Crystal record: YZrBi (I4/mmm)

YZrBi was built from ScZrBi (I4/mmm; itself a constructed crystal) by replacing Sc by Y.

How was it computed?
Structure relaxed by r2SCAN in our DFT code. Relaxed separately: the hybrid HSE06 (our DFT code), PBEsol (our DFT code) and the machine-learned potential PET-OMAD-S.

Computing times, on virtual CPUs of a shared AMD EPYC server
Method | k-points | One run
r2SCAN (our DFT code) | 10×10×10 | 77 s on 1 CPU
PBEsol (our DFT code) | 10×10×10 | 47 s on 1 CPU
r2SCAN+SOC (our DFT code) | 10×10×10 | 1.9 min on 2 CPUs
TM (VASP) | 10×10×10 | not given
HSE06 (our DFT code) | 8×8×8 | 63 s on 8 CPUs
PET-OMAD-S | n/a | under 1 s on 1 CPU
One run is the wall time to compute the 6-atom cell from scratch, at fixed geometry with those k-points, plus any analysis of its bands, orbitals and charges, which differs between methods.

HSE06 tends to make a metal's bands too wide and its moments too large, so a GGA is often nearer to measurement. The density of states is a broadened average over interpolated bands, and can be 20% or more from the value at the Fermi level itself.

Where are the atoms?
The crystal is tetragonal (I4/mmm). Its primitive cell in extended XYZ format, in Å:
6
Lattice="0 -4.3344 0 -4.3344 0 0 2.1672 -2.1672 -8.4834" pbc="T T T"
Y -2.167 -2.167 -5.502
Y 0 -4.334 -2.981
Zr 0 -2.167 0
Zr -2.167 0 0
Bi -2.167 -2.167 -2.275
Bi 0 -4.334 -6.208

What does the calculation predict?
Property | Method and value
Formation energy (eV/atom) | r2SCAN gives −0.697, HSE06 gives −0.708, PBEsol gives −0.653, PET-OMAD-S gives −0.662
Volume per atom (Å³) | r2SCAN gives 26.56, HSE06 gives 26.38, PBEsol gives 25.54, PET-OMAD-S gives 25.61
Bulk modulus (GPa) | HSE06 gives 79, PBEsol gives 80, PET-OMAD-S gives 74
Density of states at E_F (states/eV per atom) | r2SCAN gives 0.98, HSE06 gives 0.81, PBEsol gives 0.93
Shear modulus (GPa) | HSE06 gives 42, PBEsol gives 39, PET-OMAD-S gives 33
Debye temperature from elasticity (K) | HSE06 gives 253, PBEsol gives 242, PET-OMAD-S gives 225

It has no band gap in r2SCAN, and the states at the Fermi level are mainly Y d and Zr d. It has none in HSE06 either.

What is known of its stability?
At 0 K, r2SCAN finds no imaginary vibration at the zone centre.